Relaxed structures: P63/mmc MoS2(0001) on Pnma LaCrO3(110)

6 cells of MoS2(0001) on 1 of LaCrO3(110), with [1-100] along [001]; the film is strained by +0.2% and −0.5% in the plane and +0.6% along its normal. The learned potential PET-MAD placed the film on the substrate, for up to three pairs of terminations. DFT then relaxed up to 6 Å on each side of the interface, with the rest of the substrate held and the rest of the film rigid, and the same atoms of each slab alone.

The interface (18 Cr, 18 La, 24 Mo, 54 O and 48 S atoms), relaxed in r2SCAN+rVV10:
162
Lattice="5.5128 0 0 0 9.4778 0 0 0 57.6" pbc="T T F"
O 2.346 6.499 6.642
La 0.073 6.353 6.743
O 4.502 4.2 6.771
O 4.628 8.427 6.856
Cr 2.999 7.854 7.708
Cr 0 3.235 7.894
O 1.38 2.129 8.33
La 5.483 0.049 8.771
La 2.912 4.649 8.778
O 0.56 4.786 8.845
O 4.021 6.713 8.874
O 1.202 7.484 8.858
O 3.043 9.383 8.883
O 4.233 2.501 9.073
Cr 2.699 1.579 9.836
Cr 0.064 6.324 9.979
O 1.257 0.683 10.807
O 2.37 3.199 10.936
O 4.318 5.186 11.02
La 2.723 7.976 10.958
O 5.147 7.885 11.102
La 5.482 3.071 11.191
O 1.537 5.876 11.158
O 4.008 0.943 11.287
Cr 2.756 4.732 12.169
Cr 0 9.471 12.169
O 1.509 8.522 13.012
O 4.004 3.632 13.227
La 0.026 6.376 13.195
O 0.384 1.598 13.251
O 1.247 4.254 13.344
O 3.14 6.287 13.32
La 2.783 1.509 13.376
O 4.266 8.841 13.559
Cr 0 3.153 14.402
Cr 2.756 7.892 14.402
O 1.247 6.944 15.245
La 2.73 4.798 15.428
O 2.372 0.02 15.484
O 4.266 2.053 15.46
O 1.509 2.675 15.578
O 5.129 4.709 15.554
La 5.486 9.408 15.61
O 4.004 7.262 15.793
Cr 2.756 1.575 16.636
Cr 0 6.314 16.636
O 1.509 5.365 17.479
O 4.004 0.475 17.694
La 0.026 3.219 17.662
O 0.384 7.919 17.718
O 1.247 1.097 17.811
O 3.14 3.13 17.788
La 2.783 7.83 17.843
O 4.266 5.684 18.026
Cr 2.756 4.735 18.869
Cr 0 9.474 18.869
O 1.247 3.787 19.712
La 2.73 1.641 19.895
O 4.266 8.374 19.927
O 5.129 1.552 20.021
O 2.372 6.34 19.951
O 1.509 8.996 20.045
La 5.486 6.252 20.077
O 4.004 4.105 20.26
Cr 5.51 3.148 21.095
Cr 2.737 7.891 21.133
O 1.495 2.188 21.963
La 5.508 0.071 22.093
O 0.356 4.744 22.19
O 3.97 6.768 22.165
O 1.174 7.434 22.245
La 2.786 4.659 22.296
O 3.114 9.422 22.311
O 4.249 2.481 22.437
Cr 5.473 6.301 23.308
Cr 2.798 1.582 23.39
O 1.227 0.682 24.227
O 2.421 3.246 24.315
O 4.321 5.137 24.432
O 1.562 5.902 24.361
La 0.042 3.08 24.465
O 5.027 7.87 24.47
La 2.647 8.006 24.531
O 4.084 0.993 24.76
Cr 0.036 9.393 25.402
Cr 2.586 4.818 25.49
O 0.979 4.248 26.374
O 3.172 6.299 26.501
O 1.094 8.391 26.465
La 5.487 6.279 26.568
S 1.797 0.029 29.266
S 4.551 1.596 29.26
S 1.797 3.166 29.266
S 4.538 4.74 29.274
S 1.789 6.336 29.273
S 4.537 7.93 29.269
Mo 5.477 0.022 30.821
Mo 2.716 1.597 30.832
Mo 5.477 3.17 30.823
Mo 2.701 4.752 30.824
Mo 5.463 6.336 30.827
Mo 2.701 7.92 30.821
S 1.79 0.018 32.387
S 4.555 1.596 32.382
S 1.791 3.175 32.388
S 4.544 4.753 32.377
S 1.784 6.337 32.382
S 4.543 7.919 32.376
S 5.459 0.023 35.512
S 2.702 1.603 35.512
S 5.459 3.182 35.512
S 2.702 4.762 35.512
S 5.459 6.342 35.512
S 2.702 7.921 35.512
Mo 1.783 0.023 37.069
Mo 4.539 1.603 37.069
Mo 1.783 3.182 37.069
Mo 4.539 4.762 37.069
Mo 1.783 6.342 37.069
Mo 4.539 7.921 37.069
S 5.46 0.023 38.627
S 2.703 1.603 38.627
S 5.46 3.182 38.627
S 2.703 4.762 38.627
S 5.46 6.342 38.627
S 2.703 7.921 38.627
S 1.784 0.023 41.749
S 4.54 1.602 41.749
S 1.784 3.182 41.749
S 4.54 4.761 41.749
S 1.784 6.341 41.749
S 4.54 7.921 41.749
Mo 5.46 0.021 43.306
Mo 2.703 1.601 43.306
Mo 5.46 3.181 43.306
Mo 2.703 4.76 43.306
Mo 5.46 6.34 43.306
Mo 2.703 7.92 43.306
S 1.783 0.021 44.863
S 4.539 1.601 44.863
S 1.783 3.18 44.863
S 4.539 4.76 44.863
S 1.783 6.34 44.863
S 4.539 7.919 44.863
S 5.456 0.021 47.914
S 2.7 1.601 47.914
S 5.456 3.181 47.914
S 2.7 4.76 47.914
S 5.456 6.34 47.914
S 2.7 7.92 47.914
Mo 1.78 0.02 49.471
Mo 4.537 1.6 49.471
Mo 1.78 3.179 49.471
Mo 4.537 4.759 49.471
Mo 1.78 6.339 49.471
Mo 4.537 7.918 49.471
S 5.456 0.021 51.027
S 2.7 1.601 51.027
S 5.456 3.18 51.027
S 2.7 4.76 51.027
S 5.456 6.34 51.027
S 2.7 7.919 51.027

The strained slab of P63/mmc MoS2(0001) alone (24 Mo and 48 S atoms), relaxed in r2SCAN+rVV10:
72
Lattice="5.5128 0 0 0 9.4778 0 0 0 35.84" pbc="T T F"
S 1.778 0.03 7.081
S 4.534 1.609 7.081
S 1.778 3.189 7.081
S 4.534 4.769 7.081
S 1.778 6.348 7.081
S 4.534 7.928 7.081
Mo 5.454 0.029 8.637
Mo 2.697 1.608 8.637
Mo 5.454 3.188 8.637
Mo 2.697 4.768 8.637
Mo 5.454 6.347 8.637
Mo 2.698 7.927 8.637
S 1.778 0.03 10.193
S 4.533 1.61 10.193
S 1.777 3.189 10.193
S 4.534 4.769 10.193
S 1.778 6.348 10.193
S 4.534 7.928 10.193
S 5.451 0.03 13.243
S 2.695 1.609 13.243
S 5.451 3.189 13.243
S 2.695 4.769 13.243
S 5.451 6.348 13.243
S 2.695 7.928 13.243
Mo 1.775 0.03 14.8
Mo 4.531 1.609 14.8
Mo 1.775 3.189 14.8
Mo 4.531 4.769 14.8
Mo 1.775 6.348 14.8
Mo 4.531 7.928 14.8
S 5.452 0.03 16.358
S 2.696 1.609 16.358
S 5.452 3.189 16.358
S 2.696 4.769 16.358
S 5.452 6.348 16.358
S 2.696 7.928 16.358
S 1.776 0.029 19.481
S 4.532 1.609 19.481
S 1.776 3.188 19.481
S 4.532 4.768 19.481
S 1.776 6.348 19.481
S 4.532 7.927 19.481
Mo 5.452 0.028 21.037
Mo 2.696 1.607 21.037
Mo 5.452 3.187 21.037
Mo 2.696 4.767 21.037
Mo 5.452 6.346 21.037
Mo 2.696 7.926 21.037
S 1.775 0.028 22.594
S 4.532 1.607 22.594
S 1.775 3.187 22.594
S 4.532 4.766 22.594
S 1.775 6.346 22.594
S 4.532 7.926 22.594
S 5.448 0.028 25.646
S 2.692 1.608 25.646
S 5.448 3.187 25.646
S 2.692 4.767 25.646
S 5.448 6.347 25.646
S 2.692 7.926 25.646
Mo 1.772 0.027 27.203
Mo 4.529 1.606 27.203
Mo 1.772 3.186 27.203
Mo 4.529 4.766 27.203
Mo 1.772 6.345 27.203
Mo 4.529 7.925 27.203
S 5.448 0.028 28.759
S 2.692 1.607 28.759
S 5.448 3.187 28.759
S 2.692 4.766 28.759
S 5.448 6.346 28.759
S 2.692 7.926 28.759

The interface (18 Cr, 18 La, 24 Mo, 54 O and 48 S atoms), relaxed in r2SCAN+rVV10:
162
Lattice="5.5128 0 0 0 9.4778 0 0 0 60.48" pbc="T T F"
O 2.598 8.727 7.806
La 2.88 1.474 8.169
O 5.268 1.437 8.371
O 3.709 3.73 8.499
Cr 5.311 3.101 9.323
Cr 2.767 7.885 9.344
O 1.602 2.25 10.053
La 0.061 0.093 10.335
O 0.391 4.641 10.313
O 3.936 6.808 10.255
O 3.152 0.026 10.367
La 2.796 4.59 10.426
O 1.265 7.441 10.374
O 4.331 2.435 10.818
Cr 5.512 6.284 11.312
Cr 2.762 1.578 11.54
O 1.249 0.642 12.331
O 4.243 5.257 12.508
La 2.752 7.889 12.539
O 2.39 3.161 12.613
O 1.472 5.801 12.635
O 5.159 7.859 12.582
La 5.507 3.15 12.731
O 3.976 0.875 12.908
Cr 2.756 4.732 13.714
Cr 0 9.471 13.714
O 1.509 8.522 14.557
La 0.026 6.376 14.74
O 0.384 1.598 14.796
O 4.004 3.632 14.772
La 2.783 1.509 14.922
O 1.247 4.254 14.89
O 3.14 6.287 14.866
O 4.266 8.841 15.105
Cr 0 3.153 15.948
Cr 2.756 7.892 15.948
O 1.247 6.944 16.791
O 2.372 0.02 17.029
O 4.266 2.053 17.006
La 2.73 4.798 16.974
O 1.509 2.675 17.123
O 5.129 4.709 17.099
La 5.486 9.408 17.155
O 4.004 7.262 17.338
Cr 2.756 1.575 18.181
Cr 0 6.314 18.181
O 1.509 5.365 19.024
O 4.004 0.475 19.239
La 0.026 3.219 19.207
O 3.14 3.13 19.333
O 0.384 7.919 19.263
O 1.247 1.097 19.357
La 2.783 7.83 19.389
O 4.266 5.684 19.572
Cr 2.756 4.735 20.415
Cr 0 9.474 20.415
O 1.247 3.787 21.258
La 2.73 1.641 21.441
O 2.372 6.34 21.497
O 4.266 8.374 21.473
O 5.129 1.552 21.567
La 5.486 6.252 21.622
O 1.509 8.996 21.59
O 4.004 4.105 21.805
Cr 2.765 7.897 22.647
Cr 0.008 3.161 22.671
O 1.576 2.266 23.452
La 0.006 0.021 23.644
O 0.352 4.773 23.741
O 4.053 6.831 23.674
La 2.742 4.718 23.807
O 1.289 7.368 23.829
O 3.119 9.469 23.791
O 4.303 2.515 24.089
Cr 2.763 1.589 24.868
Cr 0.022 6.348 24.955
O 1.163 0.748 25.576
O 4.15 5.312 25.904
La 2.752 7.936 25.875
O 5.167 7.986 25.949
O 2.308 3.195 25.962
O 1.504 5.775 26.085
La 5.393 3.113 26.176
O 3.959 0.922 26.348
Cr 0.216 0.051 27.011
Cr 2.821 4.672 26.977
O 1.809 8.818 27.776
O 0.463 1.694 28.021
O 3.676 3.649 28.163
La 2.711 1.488 28.295
S 1.577 0.321 31.004
S 4.345 1.909 30.994
S 1.585 3.494 30.965
S 4.349 5.079 30.96
S 1.592 6.652 30.961
S 4.339 8.237 30.964
Mo 5.255 0.328 32.544
Mo 2.501 1.916 32.545
Mo 5.262 3.502 32.524
Mo 2.514 5.073 32.519
Mo 5.266 6.653 32.522
Mo 2.511 8.223 32.534
S 1.586 0.327 34.098
S 4.342 1.922 34.094
S 1.583 3.504 34.086
S 4.343 5.078 34.082
S 1.587 6.644 34.083
S 4.342 8.222 34.093
S 5.248 0.345 37.201
S 2.492 1.924 37.201
S 5.248 3.504 37.201
S 2.492 5.084 37.201
S 5.248 6.663 37.201
S 2.492 8.243 37.201
Mo 1.573 0.345 38.758
Mo 4.329 1.924 38.758
Mo 1.573 3.504 38.758
Mo 4.329 5.084 38.758
Mo 1.573 6.663 38.758
Mo 4.329 8.243 38.758
S 5.25 0.345 40.316
S 2.493 1.924 40.316
S 5.25 3.504 40.316
S 2.493 5.084 40.316
S 5.25 6.663 40.316
S 2.493 8.243 40.316
S 1.574 0.344 43.438
S 4.33 1.924 43.438
S 1.574 3.503 43.438
S 4.33 5.083 43.438
S 1.574 6.663 43.438
S 4.33 8.242 43.438
Mo 5.25 0.343 44.995
Mo 2.493 1.923 44.995
Mo 5.25 3.502 44.995
Mo 2.493 5.082 44.995
Mo 5.25 6.662 44.995
Mo 2.493 8.241 44.995
S 1.573 0.343 46.552
S 4.329 1.922 46.552
S 1.573 3.502 46.552
S 4.329 5.082 46.552
S 1.573 6.661 46.552
S 4.329 8.241 46.552
S 5.246 0.343 49.604
S 2.49 1.923 49.604
S 5.246 3.502 49.604
S 2.49 5.082 49.604
S 5.246 6.662 49.604
S 2.49 8.241 49.604
Mo 1.57 0.342 51.16
Mo 4.326 1.921 51.16
Mo 1.57 3.501 51.16
Mo 4.326 5.081 51.16
Mo 1.57 6.66 51.16
Mo 4.326 8.24 51.16
S 5.246 0.343 52.717
S 2.49 1.922 52.717
S 5.246 3.502 52.717
S 2.49 5.082 52.717
S 5.246 6.661 52.717
S 2.49 8.241 52.717

The interface (18 Cr, 18 La, 24 Mo, 54 O and 48 S atoms), relaxed in r2SCAN+rVV10:
162
Lattice="5.5128 0 0 0 9.4778 0 0 0 57.6" pbc="T T F"
O 5.158 1.884 6.604
La 2.89 1.682 6.735
O 1.845 8.998 6.686
O 1.99 3.786 6.862
Cr 0.339 3.214 7.659
Cr 2.73 7.965 7.858
O 4.008 6.803 8.486
La 0.161 0.02 8.689
O 1.363 2.031 8.761
O 0.274 4.64 8.883
La 2.768 4.699 8.909
O 3.312 9.474 8.878
O 4.04 2.635 8.956
O 1.342 7.364 8.964
Cr 5.486 6.314 9.816
Cr 2.794 1.577 10.004
O 1.355 0.509 10.825
O 4.216 5.302 10.969
La 2.735 7.897 11.041
O 5.128 7.869 11.027
La 5.474 3.14 11.063
O 2.365 3.168 11.067
O 1.461 5.786 11.11
O 4.093 1.014 11.319
Cr 2.756 4.732 12.166
Cr 0 9.471 12.166
O 1.509 8.522 13.01
O 0.384 1.598 13.248
O 4.004 3.632 13.224
La 0.026 6.376 13.192
O 1.247 4.254 13.342
O 3.14 6.287 13.318
La 2.783 1.509 13.374
O 4.266 8.841 13.557
Cr 0 3.153 14.4
Cr 2.756 7.892 14.4
O 1.247 6.944 15.243
La 2.73 4.798 15.426
O 2.372 0.02 15.482
O 4.266 2.053 15.458
O 1.509 2.675 15.575
O 5.129 4.709 15.552
La 5.486 9.408 15.607
O 4.004 7.262 15.79
Cr 2.756 1.575 16.633
Cr 0 6.314 16.633
O 1.509 5.365 17.477
O 4.004 0.475 17.692
La 0.026 3.219 17.66
O 0.384 7.919 17.715
O 1.247 1.097 17.809
O 3.14 3.13 17.785
La 2.783 7.83 17.841
O 4.266 5.684 18.024
Cr 2.756 4.735 18.867
Cr 0 9.474 18.867
O 1.247 3.787 19.71
La 2.73 1.641 19.893
O 2.372 6.34 19.949
O 4.266 8.374 19.925
O 5.129 1.552 20.019
O 1.509 8.996 20.042
La 5.486 6.252 20.074
O 4.004 4.105 20.257
Cr 5.477 3.145 21.118
Cr 2.77 7.898 21.088
O 1.399 2.13 22.005
O 4.043 6.805 22.115
La 0.051 0.008 22.188
O 0.348 4.731 22.224
La 2.735 4.72 22.23
O 3.143 9.458 22.226
O 1.289 7.332 22.256
O 4.127 2.639 22.436
Cr 2.742 1.558 23.296
Cr 0.017 6.326 23.376
O 4.104 5.321 24.332
La 2.791 7.856 24.348
O 5.17 7.981 24.281
O 1.473 0.445 24.351
O 4.224 1.123 24.473
O 2.263 3.153 24.454
La 5.387 3.181 24.599
O 1.462 5.783 24.598
Cr 2.812 4.645 25.435
Cr 5.309 0.012 25.487
O 3.695 8.891 26.359
O 0.402 1.483 26.529
O 3.797 3.583 26.513
La 2.711 1.464 26.591
S 4.5 1.516 29.306
S 1.735 3.11 29.302
S 4.507 4.688 29.3
S 1.748 6.254 29.292
S 4.506 7.825 29.297
S 1.737 9.399 29.305
Mo 2.66 1.517 30.859
Mo 5.412 3.101 30.854
Mo 2.673 4.68 30.854
Mo 5.426 6.256 30.865
Mo 2.674 7.829 30.855
Mo 5.412 9.41 30.855
S 4.494 1.517 32.414
S 1.74 3.099 32.409
S 4.501 4.676 32.42
S 1.752 6.255 32.415
S 4.5 7.835 32.42
S 1.741 9.411 32.409
S 2.651 1.517 35.55
S 5.408 3.097 35.55
S 2.651 4.677 35.55
S 5.408 6.256 35.55
S 2.651 7.836 35.55
S 5.408 9.415 35.55
Mo 4.488 1.517 37.107
Mo 1.732 3.097 37.107
Mo 4.488 4.677 37.107
Mo 1.732 6.256 37.107
Mo 4.488 7.836 37.107
Mo 1.732 9.416 37.107
S 2.652 1.517 38.665
S 5.409 3.097 38.665
S 2.652 4.677 38.665
S 5.409 6.256 38.665
S 2.652 7.836 38.665
S 5.409 9.416 38.665
S 4.489 1.517 41.787
S 1.733 3.096 41.787
S 4.489 4.676 41.787
S 1.733 6.256 41.787
S 4.489 7.835 41.787
S 1.733 9.415 41.787
Mo 2.652 1.516 43.344
Mo 5.409 3.095 43.344
Mo 2.652 4.675 43.344
Mo 5.409 6.255 43.344
Mo 2.652 7.834 43.344
Mo 5.409 9.414 43.344
S 4.488 1.515 44.901
S 1.732 3.095 44.901
S 4.488 4.675 44.901
S 1.732 6.254 44.901
S 4.488 7.834 44.901
S 1.732 9.413 44.901
S 2.649 1.516 47.953
S 5.405 3.095 47.953
S 2.649 4.675 47.953
S 5.405 6.255 47.953
S 2.649 7.834 47.953
S 5.405 9.414 47.953
Mo 4.485 1.514 49.509
Mo 1.729 3.094 49.509
Mo 4.485 4.674 49.509
Mo 1.729 6.253 49.509
Mo 4.485 7.833 49.509
Mo 1.729 9.412 49.509
S 2.649 1.515 51.066
S 5.405 3.095 51.066
S 2.649 4.675 51.066
S 5.405 6.254 51.066
S 2.649 7.834 51.066
S 5.405 9.413 51.066
